Relaxed structures from a DFT study of interstitial H in amorphous InGaZnO4 of low density (5.24 g/cm³)

They can include metastable forms and reference structures, such as a clean host or a free molecule. Learned potentials proposed many of the starting structures, and made any amorphous part.

A periodic cell (24 Ga, 1 H, 24 In, 96 O and 24 Zn atoms, charge +1), relaxed in r2SCAN:
169
Lattice="13.4749 0 0 0 13.4749 0 0 0 13.4749" pbc="T T T"
O 8.35 3.617 0.076
O 9.233 12.296 0.06
In 7.068 5.441 0.22
O 2.782 5.524 0.35
O 5.497 7.277 0.387
O 10.86 1.293 0.486
O 1.345 8.823 0.545
Zn 12.02 5.867 0.554
O 13.394 0.132 0.771
O 11.644 3.964 0.971
Zn 10.442 8.751 0.981
O 2.855 0.45 1.08
In 1.35 6.879 1.161
O 10.667 6.899 1.382
In 9.719 2.822 1.462
O 8.741 9.492 1.464
Zn 0.312 10.124 1.461
O 1.411 3.704 1.745
Zn 8.696 12.963 1.748
Ga 1.302 13.082 1.819
Zn 11.907 0.635 1.999
O 12.069 9.434 1.966
O 7.672 5.899 2.085
Zn 4.791 7.072 2.105
O 5.027 5.104 2.266
O 13.184 6.194 2.294
O 1.486 11.338 2.291
O 7.201 11.751 2.31
O 8.953 1.137 2.622
In 13.052 3.911 2.634
Zn 9.484 5.807 2.572
O 2.857 6.994 2.603
In 3.143 4.431 2.698
Ga 3.377 0.937 2.866
Ga 8.397 10.445 2.966
O 9.638 3.876 3.244
O 9.73 11.751 3.238
O 12.125 2.034 3.348
In 11.815 7.588 3.322
O 12.56 12.732 3.296
O 1.768 0.262 3.492
O 3.643 2.595 3.521
In 11.683 10.898 3.532
O 4.91 0.218 3.571
In 6.54 5.154 3.671
Ga 6.161 12.371 3.669
Zn 8.226 2.406 3.968
O 6.576 3.165 4.083
O 10.201 6.59 4.129
O 5.087 7.338 4.144
O 10.864 9.254 4.343
Ga 3.199 7.081 4.394
O 5.447 10.799 4.365
In 1.357 11.793 4.399
O 0.07 10.138 4.538
Zn 9.312 13.339 4.453
Zn 5.189 2.012 4.599
O 8.033 9.513 4.551
O 12.986 4.245 4.683
O 2.863 5.283 4.729
In 10.973 3.263 4.859
O 7.377 13.184 4.867
In 12.462 0.426 5.042
O 12.875 7.289 5.242
In 6.179 8.778 5.19
O 9.453 1.889 5.346
O 7.669 5.818 5.279
O 2.257 8.225 5.406
Ga 0.466 8.73 5.618
Ga 9.588 9.276 5.593
Ga 9.466 6.168 5.796
O 10.697 12.951 5.819
Ga 12.541 5.615 5.909
Ga 4.539 11.16 5.903
O 2.826 11.676 5.885
O 0.449 12.843 6.027
O 10.818 4.946 6.165
O 12.143 2.024 6.322
Zn 0.279 3.074 6.411
Ga 3.127 4.528 6.371
O 5.472 1.426 6.472
H 10.189 11.506 6.503
Ga 6.756 0.094 6.553
O 4.954 4.342 6.566
O 9.682 7.831 6.647
O 4.636 9.439 6.559
O 2.24 2.909 6.702
O 9.835 10.638 6.864
O 5.735 12.071 7.001
In 10.088 1.048 7.147
In 6.672 5.571 7.112
O 6.771 7.822 7.075
Zn 2.823 8.805 7.17
O 0.005 4.822 7.252
O 0.877 9.234 7.385
In 1.832 12.587 7.523
Ga 5.568 2.869 7.602
O 8.13 0.348 7.723
O 7.246 3.505 7.752
O 8.738 5.723 7.843
O 2.654 5.571 7.852
Zn 8.521 7.636 8.178
Zn 5.502 8.673 8.218
Ga 2.632 2.367 8.462
O 10.118 2.792 8.483
Ga 8.782 4.046 8.631
Ga 1.044 5.056 8.729
O 3.632 8.276 8.818
Zn 9.983 10.4 8.771
O 3.497 11.647 8.756
Ga 5.309 11.79 8.779
O 2.24 0.644 8.876
O 4.367 2.789 9.029
O 10.38 0.125 9.135
O 5.941 5.934 9.065
In 0.138 9.801 9.154
O 0.662 11.842 9.242
In 3.946 6.287 9.334
O 1.429 3.376 9.434
O 5.944 10.14 9.4
Ga 8.334 13.23 9.48
O 11.712 10.587 9.61
Zn 12.274 12.741 9.575
O 12.696 1.19 9.672
O 0.362 6.387 9.705
O 8.8 8.81 9.663
O 6.385 12.929 9.694
Ga 11.004 1.841 9.784
O 8.77 11.472 9.859
Ga 7.557 10.175 10.242
O 8.349 4.33 10.388
In 2.521 12.444 10.435
Zn 0.613 2.041 10.604
Zn 3.719 9.119 10.611
Zn 6.991 5.728 10.668
O 3.284 5.151 10.916
Zn 5.732 0.498 11.096
O 8.389 0.664 11.129
O 5.016 7.813 11.128
O 13.465 8.889 11.097
In 4.56 3.484 11.151
Ga 0.665 6.99 11.331
O 2.603 10.495 11.308
O 6.137 2.246 11.543
O 10.511 2.264 11.509
Zn 9.073 8.156 11.573
In 8.178 2.738 11.663
O 2.306 7.769 11.736
In 11.862 10.327 11.726
O 11.826 12.566 11.683
O 4.018 13.357 11.662
O 1.358 0.184 11.806
O 7.46 9.758 12.021
O 5.744 5.008 12.143
O 7.851 6.82 12.103
O 0.118 2.946 12.21
In 10.086 0.188 12.291
Ga 1.462 9.485 12.321
O 3.072 2.643 12.414
In 4.044 6.469 12.463
Zn 6.375 8.252 12.465
O 10.335 9.26 12.517
Ga 13.423 12.792 12.63
Ga 2.933 0.861 12.762
Zn 11.874 2.735 12.901
O 0.129 6.094 12.876
O 0.118 10.934 12.876
In 1.58 4.015 13.087
Zn 8.562 10.569 13.349

A periodic cell (24 Ga, 1 H, 24 In, 96 O and 24 Zn atoms, charge +1), relaxed in HSE06:
169
Lattice="13.4749 0 0 0 13.4749 0 0 0 13.4749" pbc="T T T"
O 9.197 12.328 0.036
O 8.381 3.61 0.05
In 7.12 5.446 0.17
O 2.752 5.541 0.286
O 5.495 7.242 0.386
O 10.895 1.303 0.481
Zn 11.995 5.891 0.543
O 1.395 8.812 0.531
O 13.416 0.07 0.8
O 11.642 3.983 0.963
Zn 10.454 8.78 0.974
O 2.866 0.429 1.099
In 1.33 6.864 1.134
In 9.734 2.815 1.445
O 10.652 6.926 1.384
Zn 0.342 10.095 1.445
O 8.751 9.523 1.453
Zn 8.673 12.96 1.742
O 1.425 3.744 1.788
Ga 1.332 13.039 1.838
Zn 11.947 0.652 2.009
O 12.09 9.44 1.977
O 7.671 5.838 2.052
Zn 4.783 7.05 2.111
O 13.167 6.206 2.286
O 1.472 11.308 2.347
O 7.194 11.749 2.327
O 4.993 5.097 2.356
O 8.953 1.145 2.575
In 13.04 3.939 2.622
Zn 9.486 5.802 2.556
O 2.817 6.918 2.596
In 3.122 4.444 2.803
Ga 3.375 0.934 2.882
Ga 8.4 10.448 2.965
O 9.648 3.86 3.225
O 9.73 11.754 3.242
O 12.14 2.065 3.333
In 11.795 7.585 3.312
O 12.534 12.738 3.339
O 1.783 0.233 3.5
In 11.687 10.893 3.528
O 4.92 0.227 3.56
O 3.623 2.586 3.552
In 6.582 5.082 3.64
Ga 6.158 12.376 3.681
Zn 8.249 2.368 3.945
O 6.598 3.121 4.091
O 10.192 6.582 4.114
O 5.024 7.444 4.112
O 10.818 9.254 4.287
Ga 3.171 7.118 4.375
O 5.429 10.828 4.391
In 1.34 11.796 4.438
O 8.011 9.523 4.543
Zn 9.313 13.303 4.478
Zn 5.188 2 4.605
O 0.025 10.176 4.612
O 12.979 4.265 4.665
In 10.983 3.252 4.838
O 2.857 5.325 4.78
O 7.372 13.188 4.881
In 12.444 0.407 5.079
O 12.845 7.301 5.234
In 6.147 8.812 5.174
O 9.482 1.865 5.328
O 7.657 5.781 5.259
O 2.222 8.249 5.391
Ga 0.435 8.733 5.636
Ga 9.574 9.266 5.566
Ga 9.454 6.155 5.772
Ga 12.521 5.622 5.892
Ga 4.523 11.176 5.929
O 2.815 11.698 5.911
O 10.69 12.947 5.859
O 0.464 12.879 6.05
O 10.806 4.935 6.133
O 12.149 2.031 6.3
Zn 0.28 3.098 6.386
Ga 3.119 4.555 6.406
O 5.478 1.439 6.487
H 10.2 11.487 6.497
Ga 6.752 0.102 6.565
O 4.942 4.367 6.606
O 9.673 7.819 6.611
O 4.618 9.453 6.563
O 2.243 2.932 6.72
O 9.857 10.614 6.844
O 6.765 7.829 7.024
O 5.722 12.091 7.016
In 10.069 1.056 7.148
In 6.675 5.58 7.096
O 0.001 4.842 7.229
Zn 2.811 8.781 7.168
O 0.855 9.179 7.412
In 1.844 12.625 7.54
Ga 5.561 2.882 7.611
O 8.123 0.359 7.734
O 7.231 3.526 7.763
O 8.735 5.722 7.825
O 2.633 5.587 7.881
Zn 8.517 7.642 8.141
Zn 5.507 8.666 8.2
Ga 2.632 2.384 8.475
O 10.109 2.792 8.476
Ga 8.78 4.053 8.619
Ga 1.011 5.07 8.723
O 3.648 8.243 8.805
Zn 9.993 10.396 8.756
O 3.512 11.68 8.774
Ga 5.324 11.79 8.793
O 2.249 0.661 8.889
O 4.368 2.798 9.04
O 5.968 6.006 9.041
O 10.388 0.137 9.12
In 0.128 9.831 9.141
O 0.673 11.851 9.232
In 3.968 6.264 9.325
O 1.421 3.396 9.427
O 5.97 10.136 9.372
Ga 8.344 13.228 9.486
O 8.807 8.806 9.639
O 11.718 10.606 9.608
Zn 12.281 12.76 9.584
O 12.688 1.209 9.694
O 0.272 6.331 9.735
O 6.405 12.913 9.719
Ga 10.991 1.845 9.779
O 8.774 11.467 9.833
Ga 7.569 10.17 10.224
O 8.348 4.316 10.377
In 2.53 12.431 10.449
Zn 0.586 2.1 10.602
Zn 3.688 9.082 10.598
Zn 6.997 5.724 10.651
O 3.35 5.127 10.901
Zn 5.745 0.463 11.135
O 8.436 0.676 11.121
O 5.008 7.813 11.149
O 13.464 8.908 11.065
In 4.588 3.461 11.171
Ga 0.628 6.994 11.321
O 2.6 10.484 11.301
O 6.157 2.223 11.543
O 10.529 2.276 11.506
Zn 9.084 8.17 11.553
In 8.188 2.733 11.651
O 2.284 7.754 11.687
In 11.873 10.325 11.71
O 11.837 12.563 11.7
O 4.031 13.319 11.685
O 1.381 0.138 11.838
O 7.474 9.745 12.001
O 5.774 4.991 12.136
O 7.865 6.825 12.091
In 10.112 0.202 12.307
O 0.162 2.943 12.257
Ga 1.464 9.465 12.302
O 3.116 2.604 12.441
In 4.053 6.456 12.447
Zn 6.372 8.247 12.472
O 10.355 9.269 12.504
Ga 13.435 12.764 12.647
Ga 2.949 0.82 12.779
Zn 11.883 2.769 12.89
O 0.076 6.176 12.881
O 0.112 10.906 12.874
In 1.644 3.948 13.145
Zn 8.55 10.587 13.335

A periodic cell (24 Ga, 1 H, 24 In, 96 O and 24 Zn atoms, charge -1), relaxed in r2SCAN:
169
Lattice="13.4749 0 0 0 13.4749 0 0 0 13.4749" pbc="T T T"
O 8.283 3.602 0.122
In 7.088 5.477 0.165
O 9.402 12.257 0.212
O 2.83 5.531 0.341
Zn 12.023 5.902 0.443
O 5.513 7.268 0.419
O 10.837 1.38 0.491
O 1.248 8.818 0.531
O 13.34 0.217 0.741
O 10.438 6.824 0.729
Zn 10.475 8.703 0.927
O 2.86 0.497 1.013
O 11.671 4.014 0.97
In 1.368 6.879 1.179
O 8.754 9.454 1.388
In 9.678 2.89 1.536
Zn 0.247 10.139 1.452
Ga 1.281 13.18 1.737
O 1.407 3.85 1.761
Zn 11.82 0.706 2.018
O 7.727 5.956 2.021
O 11.98 9.432 2.042
Zn 8.911 12.892 1.957
Zn 5.039 6.981 2.223
O 1.437 11.426 2.164
Zn 9.628 5.979 2.272
O 13.067 6.359 2.263
O 7.266 11.772 2.317
O 5.192 5.033 2.447
O 9.132 1.149 2.594
In 13.031 4 2.63
O 2.879 6.845 2.618
In 3.209 4.514 2.705
Ga 3.414 0.955 2.806
Ga 8.334 10.33 2.891
O 9.695 4.15 3.172
O 12.097 2.124 3.348
O 12.472 12.786 3.276
O 1.779 0.321 3.415
O 4.933 0.212 3.538
O 3.672 2.616 3.46
In 7.007 4.719 3.507
In 11.998 7.777 3.521
O 9.664 11.557 3.464
In 11.704 10.928 3.599
Ga 6.217 12.409 3.654
O 10.151 6.946 3.845
O 6.789 2.765 3.887
O 5.016 7.539 4.107
Zn 8.256 1.619 4.224
O 0.253 10.056 4.264
In 1.392 11.844 4.283
Ga 3.221 7.089 4.41
O 8.058 9.338 4.429
O 5.566 10.842 4.382
Zn 5.183 2.078 4.566
O 13.072 4.33 4.675
In 10.924 3.371 4.814
O 2.892 5.291 4.774
O 11.163 9.39 4.782
O 7.455 13.21 4.936
In 12.429 0.491 5.037
O 7.742 5.703 5.204
In 6.204 8.783 5.214
O 13.065 7.365 5.333
Zn 9.202 12.218 5.326
Ga 9.491 6.288 5.475
O 2.349 8.202 5.513
O 9.329 2.345 5.605
Ga 0.629 8.887 5.617
Ga 9.554 9.309 5.604
O 2.895 11.784 5.735
Ga 12.654 5.677 5.937
Ga 4.58 11.217 5.865
O 0.39 12.751 5.915
O 10.73 13.152 5.94
O 10.869 5.176 5.954
O 12.156 2.129 6.267
Zn 0.321 3.111 6.316
O 5.455 1.49 6.433
Ga 3.155 4.515 6.395
Ga 6.699 0.157 6.617
O 4.989 4.338 6.568
O 9.615 7.788 6.552
O 4.724 9.534 6.598
O 2.261 2.885 6.664
O 9.234 10.757 6.693
O 6.768 7.762 7.026
O 5.699 12.139 7.016
In 6.747 5.555 7.084
In 10.047 1.226 7.164
Zn 2.914 9.025 7.213
O 1.12 9.867 7.167
O 13.472 4.793 7.291
In 1.702 12.229 7.457
Ga 5.541 2.884 7.64
O 8.101 0.395 7.737
O 7.218 3.483 7.852
O 2.64 5.501 7.892
O 8.704 5.711 7.965
Zn 8.63 7.617 8.187
H 12.499 8.285 8.237
Zn 5.561 8.61 8.241
Ga 2.594 2.18 8.385
Zn 9.971 10.923 8.41
O 10.157 2.887 8.563
O 2.207 0.435 8.693
Ga 8.753 4.059 8.725
Ga 1.058 4.933 8.775
O 3.649 8.293 8.82
O 3.486 11.462 8.753
Ga 5.295 11.72 8.78
In 13.307 9.672 8.894
O 4.31 2.685 9.018
O 5.906 5.957 9.034
O 10.278 0.183 9.149
In 3.916 6.306 9.323
O 0.587 11.689 9.277
O 1.444 3.221 9.4
O 6.006 10.108 9.368
O 11.552 10.812 9.498
Ga 8.281 13.255 9.51
Zn 12.265 12.748 9.573
O 6.326 12.956 9.645
O 12.653 1.178 9.681
Ga 10.964 1.836 9.834
O 0.327 6.171 9.82
O 8.698 8.634 9.767
O 8.722 11.477 9.789
Ga 7.624 10.09 10.222
In 2.44 12.375 10.361
O 8.287 4.313 10.478
Zn 0.569 2.018 10.643
Zn 6.954 5.764 10.636
Zn 3.668 9.145 10.62
O 3.256 5.173 10.904
Zn 5.647 0.512 11.032
In 4.51 3.499 11.121
O 13.406 8.898 11.084
O 8.324 0.62 11.213
O 5.001 7.867 11.167
Ga 0.644 7.019 11.322
O 2.622 10.532 11.42
O 6.065 2.238 11.547
O 10.454 2.268 11.541
Zn 9.125 8.081 11.629
In 11.818 10.373 11.588
O 3.932 13.368 11.559
In 8.109 2.708 11.723
O 2.279 7.804 11.713
O 11.775 12.611 11.683
O 1.294 0.183 11.76
O 7.415 9.848 12.038
O 5.71 5.012 12.123
O 7.798 6.833 12.094
O 0.088 2.977 12.214
Ga 1.378 9.511 12.293
In 10.05 0.205 12.372
O 3.014 2.662 12.375
In 4.054 6.499 12.464
Zn 6.379 8.307 12.495
O 10.311 9.344 12.472
Ga 13.364 12.804 12.629
Ga 2.88 0.873 12.678
Zn 11.846 2.766 12.919
O 0.205 6.07 12.892
O 0.033 10.948 12.868
In 1.554 4.071 13.079
Zn 8.639 10.595 13.282

A periodic cell (24 Ga, 1 H, 24 In, 96 O and 24 Zn atoms, charge -1), relaxed in HSE06:
169
Lattice="13.4749 0 0 0 13.4749 0 0 0 13.4749" pbc="T T T"
O 8.328 3.592 0.091
In 7.137 5.467 0.14
O 9.356 12.284 0.196
O 2.798 5.555 0.309
Zn 11.996 5.908 0.422
O 5.519 7.244 0.418
O 10.875 1.363 0.51
O 1.263 8.798 0.512
O 10.412 6.824 0.734
O 13.4 0.158 0.75
O 11.709 4.012 0.911
Zn 10.469 8.703 0.923
O 2.895 0.467 1.01
In 1.332 6.865 1.167
O 8.758 9.474 1.393
Zn 0.266 10.109 1.446
In 9.7 2.881 1.517
Ga 1.345 13.111 1.732
O 1.373 3.9 1.782
Zn 8.865 12.92 1.941
Zn 11.928 0.711 2.011
O 7.736 5.804 2.024
O 11.988 9.429 2.044
Zn 4.925 7.001 2.188
O 1.458 11.374 2.197
Zn 9.632 5.944 2.286
O 13.037 6.375 2.257
O 7.248 11.772 2.33
O 8.995 1.201 2.531
O 5.086 5.07 2.504
In 12.97 4.015 2.618
O 2.821 6.848 2.625
Ga 3.426 0.944 2.801
In 3.138 4.502 2.778
Ga 8.333 10.347 2.892
O 9.948 4.134 3.119
O 12.482 12.765 3.307
O 1.813 0.275 3.403
O 12.155 2.099 3.359
O 4.952 0.23 3.53
O 3.651 2.603 3.46
In 11.97 7.774 3.517
O 9.662 11.577 3.451
In 6.847 4.786 3.558
In 11.693 10.922 3.583
Ga 6.217 12.415 3.671
O 10.122 6.961 3.836
O 6.76 2.837 3.956
O 4.984 7.574 4.085
Zn 8.233 1.679 4.207
O 0.225 10.08 4.305
In 1.376 11.84 4.309
Ga 3.202 7.105 4.405
O 8.03 9.362 4.428
O 5.545 10.865 4.399
Zn 5.168 2.064 4.573
O 13.082 4.347 4.656
O 11.126 9.389 4.739
In 10.971 3.356 4.832
O 2.888 5.311 4.805
O 7.449 13.223 4.947
In 12.427 0.481 5.053
O 7.736 5.693 5.207
In 6.176 8.798 5.2
O 13.038 7.378 5.323
Zn 9.21 12.227 5.318
Ga 9.488 6.284 5.457
O 2.325 8.2 5.512
O 9.36 2.336 5.577
Ga 0.611 8.887 5.625
Ga 9.535 9.307 5.589
O 2.878 11.777 5.759
O 10.871 5.181 5.937
Ga 12.65 5.685 5.921
Ga 4.567 11.227 5.886
O 0.408 12.781 5.933
O 10.726 13.171 5.954
O 12.185 2.133 6.254
Zn 0.342 3.13 6.295
O 5.456 1.503 6.45
Ga 3.159 4.54 6.424
O 9.604 7.785 6.53
Ga 6.693 0.165 6.623
O 4.99 4.375 6.597
O 4.712 9.538 6.591
O 2.283 2.903 6.673
O 9.263 10.758 6.678
O 6.757 7.766 6.99
O 5.686 12.156 7.026
In 6.762 5.573 7.097
In 10.017 1.229 7.159
Zn 2.905 9.009 7.213
O 1.108 9.838 7.182
O 0.014 4.813 7.265
In 1.712 12.265 7.471
Ga 5.543 2.904 7.642
O 8.086 0.411 7.75
O 7.216 3.506 7.853
O 2.637 5.518 7.916
O 8.711 5.712 7.979
Zn 8.654 7.617 8.178
Zn 5.565 8.613 8.226
H 12.473 8.296 8.259
Ga 2.61 2.194 8.39
Zn 9.984 10.944 8.402
O 10.149 2.874 8.561
O 2.221 0.452 8.704
Ga 8.757 4.058 8.724
Ga 1.044 4.944 8.767
O 3.663 8.272 8.813
O 3.501 11.488 8.766
Ga 5.309 11.722 8.79
In 13.303 9.681 8.891
O 4.32 2.703 9.024
O 5.928 6.002 9.034
O 10.277 0.18 9.129
In 3.939 6.296 9.324
O 6.029 10.109 9.347
O 0.604 11.695 9.264
O 1.443 3.232 9.382
O 11.566 10.822 9.506
Ga 8.287 13.254 9.516
Zn 12.284 12.75 9.577
O 12.649 1.178 9.688
O 6.34 12.944 9.668
Ga 10.957 1.819 9.825
O 0.28 6.131 9.839
O 8.704 8.633 9.76
O 8.722 11.476 9.77
Ga 7.634 10.088 10.213
In 2.452 12.364 10.369
O 8.286 4.285 10.475
Zn 0.566 2.037 10.623
Zn 6.963 5.747 10.64
Zn 3.645 9.113 10.616
O 3.31 5.159 10.897
Zn 5.659 0.479 11.071
In 4.526 3.48 11.149
O 13.396 8.899 11.071
O 8.358 0.625 11.211
O 4.987 7.857 11.187
Ga 0.623 7.013 11.312
O 2.616 10.521 11.414
O 10.477 2.244 11.539
O 6.073 2.218 11.555
Zn 9.132 8.088 11.616
In 11.825 10.367 11.583
O 3.934 13.353 11.572
In 8.109 2.691 11.72
O 2.261 7.793 11.675
O 11.782 12.603 11.7
O 1.31 0.157 11.765
O 7.425 9.835 12.025
O 5.733 4.993 12.139
O 7.809 6.831 12.095
O 0.131 2.951 12.228
Ga 1.375 9.493 12.277
In 10.071 0.21 12.389
O 3.033 2.654 12.405
In 4.066 6.477 12.461
Zn 6.376 8.298 12.493
O 10.321 9.353 12.467
Ga 13.382 12.78 12.626
Ga 2.884 0.862 12.68
Zn 11.863 2.762 12.891
O 0.181 6.088 12.883
O 0.032 10.927 12.859
In 1.562 4.054 13.109
Zn 8.631 10.6 13.282

A periodic cell (24 Ga, 24 In, 96 O and 24 Zn atoms), relaxed in r2SCAN:
168
Lattice="13.4749 0 0 0 13.4749 0 0 0 13.4749" pbc="T T T"
O 8.317 3.601 0.098
In 7.13 5.469 0.146
O 9.432 12.238 0.202
O 2.83 5.526 0.325
Zn 12.03 5.879 0.436
O 5.547 7.248 0.424
O 10.864 1.357 0.476
O 1.23 8.812 0.536
O 13.337 0.158 0.766
O 10.468 6.825 0.787
Zn 10.468 8.707 0.93
O 11.672 3.995 0.968
O 2.847 0.481 1.069
In 1.374 6.864 1.163
O 8.748 9.452 1.383
In 9.686 2.856 1.517
Zn 0.239 10.141 1.458
O 1.429 3.822 1.762
Ga 1.27 13.139 1.788
Zn 11.803 0.661 2.024
O 7.703 5.945 2.022
O 11.992 9.427 2.047
Zn 8.906 12.854 1.953
O 13.08 6.32 2.235
Zn 5.096 6.939 2.233
O 1.426 11.386 2.236
Zn 9.601 5.941 2.272
O 7.25 11.755 2.338
O 5.196 4.997 2.473
O 9.161 1.112 2.578
In 13.046 3.962 2.617
O 2.892 6.831 2.583
In 3.215 4.496 2.726
Ga 3.402 0.942 2.857
Ga 8.328 10.314 2.897
O 9.633 4.105 3.159
O 12.084 2.098 3.337
O 12.484 12.762 3.301
O 1.77 0.294 3.462
O 3.651 2.601 3.519
In 7.033 4.66 3.499
In 11.935 7.716 3.453
O 9.661 11.541 3.466
O 4.91 0.183 3.597
In 11.698 10.907 3.63
Ga 6.2 12.381 3.684
O 6.784 2.708 3.877
O 10.12 6.876 3.857
O 5.007 7.535 4.101
Zn 8.253 1.563 4.2
Ga 3.208 7.112 4.364
O 8.037 9.322 4.429
O 0.187 10.125 4.444
O 5.525 10.827 4.421
In 1.382 11.84 4.361
Zn 5.183 2.057 4.599
O 13.054 4.281 4.659
O 11.118 9.32 4.72
In 10.89 3.333 4.783
O 2.863 5.32 4.762
O 7.46 13.177 4.949
In 12.432 0.5 5.03
O 7.722 5.68 5.196
In 6.18 8.779 5.216
O 13.005 7.294 5.262
Zn 9.216 12.194 5.338
O 2.309 8.261 5.415
Ga 9.469 6.248 5.503
O 9.321 2.283 5.587
Ga 0.538 8.785 5.622
Ga 9.537 9.267 5.589
Ga 12.604 5.626 5.892
Ga 4.557 11.179 5.923
O 2.846 11.708 5.855
O 10.762 13.109 5.944
O 10.833 5.109 5.953
O 0.454 12.879 5.979
O 12.136 2.124 6.274
Zn 0.3 3.105 6.336
Ga 3.157 4.542 6.368
O 5.458 1.463 6.473
O 4.984 4.331 6.549
Ga 6.72 0.138 6.63
O 9.645 7.761 6.559
O 4.676 9.482 6.618
O 2.248 2.928 6.694
O 9.27 10.717 6.691
O 6.781 7.771 7.021
O 5.716 12.115 7.028
In 6.737 5.555 7.068
In 10.077 1.2 7.152
Zn 2.877 8.832 7.186
O 13.439 4.809 7.275
O 0.928 9.316 7.371
In 1.833 12.594 7.491
Ga 5.553 2.891 7.635
O 8.137 0.355 7.743
O 7.227 3.487 7.829
O 2.645 5.56 7.852
O 8.71 5.706 7.931
Zn 8.608 7.611 8.169
Zn 5.562 8.602 8.247
Zn 10.02 10.844 8.405
Ga 2.612 2.375 8.454
O 10.148 2.862 8.55
Ga 8.763 4.056 8.696
Ga 1.034 5.05 8.722
O 2.253 0.642 8.846
O 3.652 8.273 8.839
O 3.505 11.631 8.761
Ga 5.328 11.738 8.801
O 4.339 2.81 9.041
O 5.927 5.99 9.023
O 10.355 0.158 9.144
In 0.111 9.848 9.114
O 0.659 11.877 9.216
In 3.932 6.276 9.326
O 1.424 3.381 9.443
O 6.017 10.111 9.366
O 11.663 10.675 9.449
Zn 12.275 12.795 9.532
Ga 8.332 13.225 9.51
O 12.693 1.229 9.659
O 0.369 6.403 9.684
O 8.73 8.647 9.738
O 6.382 12.93 9.69
Ga 10.993 1.851 9.822
O 8.804 11.451 9.794
Ga 7.646 10.094 10.206
In 2.507 12.448 10.418
O 8.309 4.315 10.452
Zn 0.598 2.063 10.624
Zn 6.98 5.763 10.619
Zn 3.672 9.116 10.637
O 3.274 5.179 10.927
O 13.414 8.928 11.037
Zn 5.716 0.48 11.097
O 8.368 0.609 11.197
In 4.553 3.499 11.159
O 5.014 7.875 11.191
Ga 0.684 6.997 11.308
O 2.549 10.513 11.315
O 10.48 2.267 11.531
O 6.109 2.227 11.555
Zn 9.133 8.085 11.597
In 11.793 10.387 11.599
O 11.811 12.601 11.636
In 8.152 2.708 11.698
O 2.282 7.82 11.739
O 3.996 13.351 11.656
O 1.335 0.179 11.806
O 7.437 9.839 12.019
O 5.742 5.015 12.113
O 7.823 6.832 12.079
O 0.116 2.958 12.229
Ga 1.387 9.511 12.317
In 10.077 0.193 12.364
O 3.051 2.647 12.392
In 4.086 6.492 12.481
Zn 6.404 8.303 12.508
O 10.323 9.322 12.471
Ga 13.387 12.797 12.631
Ga 2.915 0.868 12.743
O 0.198 6.062 12.845
Zn 11.867 2.754 12.916
O 0.036 10.934 12.863
In 1.586 4.045 13.086
Zn 8.633 10.592 13.28
